Relaxed structures from a DFT study of rutile TiO2 with 1 Hf for Ti in 8 formula units; (110) film at +2% biaxial strain

They can include metastable forms, forms that only their symmetry keeps from distorting, and reference structures, such as a clean host or a free molecule. Many lattices were held, and may come from another functional. Learned potentials proposed many of the starting structures, and made any amorphous part.

A crystal, started in the rutile structure (HfTi7O16), relaxed in PBEsol while clamped as a (110) film:
{"group": "Cm", "cell": {"a": 13.878, "b": 6.441, "c": 6.719, "beta": 118.94}, "sites": [["Hf", "2a", 0.3714, 0.5, 0.3765], ["O", "2a", 0.1194, 0, 0.9341], ["O", "2a", 0.1201, 0.5, 0.8202], ["O", "2a", 0.1205, 0, 0.3179], ["O", "2a", 0.1247, 0.5, 0.4409], ["O", "2a", 0.366, 0, 0.5729], ["O", "2a", 0.3678, 0.5, 0.6833], ["O", "2a", 0.3729, 0, 0.195], ["O", "2a", 0.3735, 0.5, 0.0679], ["O", "4b", 0.0052, 0.199, 0.5153], ["O", "4b", 0.2372, 0.3002, 0.2394], ["O", "4b", 0.248, 0.1944, 0.7616], ["O", "4b", 0.4937, 0.194, 0.9984], ["Ti", "2a", 0.003, 0, 0.0332], ["Ti", "2a", 0.0036, 0.5, 0.4808], ["Ti", "2a", 0.1169, 0.5, 0.086], ["Ti", "2a", 0.1254, 0, 0.6682], ["Ti", "2a", 0.2512, 0, 0.2696], ["Ti", "2a", 0.2524, 0.5, 0.743], ["Ti", "2a", 0.3709, 0, 0.8628]]}

A crystal, started in the rutile structure (HfTi7O16), relaxed in r2SCAN+rVV10 while clamped as a (110) film:
{"group": "C2/m", "cell": {"a": 13.903, "b": 6.434, "c": 6.696, "beta": 118.78}, "sites": [["Hf", "2b", 0, 0.5, 0], ["O", "4i", 0.0025, 0.5, 0.3137], ["O", "4i", 0.0035, 0, 0.1977], ["O", "4i", 0.2482, 0.5, 0.5573], ["O", "4i", 0.2485, 0.5, 0.9417], ["O", "8j", 0.123, 0.1944, 0.6273], ["O", "8j", 0.1335, 0.3004, 0.1299], ["Ti", "2c", 0, 0, 0.5], ["Ti", "4i", 0.125, 0.5, 0.6063], ["Ti", "4i", 0.1263, 0, 0.1522], ["Ti", "4i", 0.2463, 0, 0.7829]]}

A crystal, started in the rutile structure (HfTi7O16), relaxed in LDA while clamped as a (110) film:
{"group": "Cm", "cell": {"a": 13.765, "b": 6.392, "c": 6.639, "beta": 118.83}, "sites": [["Hf", "2a", 0.3718, 0.5, 0.378], ["O", "2a", 0.1201, 0, 0.9341], ["O", "2a", 0.1206, 0, 0.3191], ["O", "2a", 0.1226, 0.5, 0.8215], ["O", "2a", 0.1239, 0.5, 0.4381], ["O", "2a", 0.3692, 0, 0.5712], ["O", "2a", 0.3702, 0.5, 0.6878], ["O", "2a", 0.3734, 0.5, 0.068], ["O", "2a", 0.3737, 0, 0.1877], ["O", "4b", 0.0059, 0.1997, 0.515], ["O", "4b", 0.2376, 0.3002, 0.241], ["O", "4b", 0.2488, 0.1947, 0.7594], ["O", "4b", 0.4946, 0.1946, 0.9984], ["Ti", "2a", 0.1177, 0.5, 0.0894], ["Ti", "2a", 0.1258, 0, 0.6665], ["Ti", "2a", 0.2472, 0, 0.2762], ["Ti", "2a", 0.2479, 0.5, 0.7374], ["Ti", "2a", 0.3718, 0, 0.8761], ["Ti", "2a", 0.4986, 0.5, 0.0236], ["Ti", "2a", 0.4993, 0, 0.4796]]}
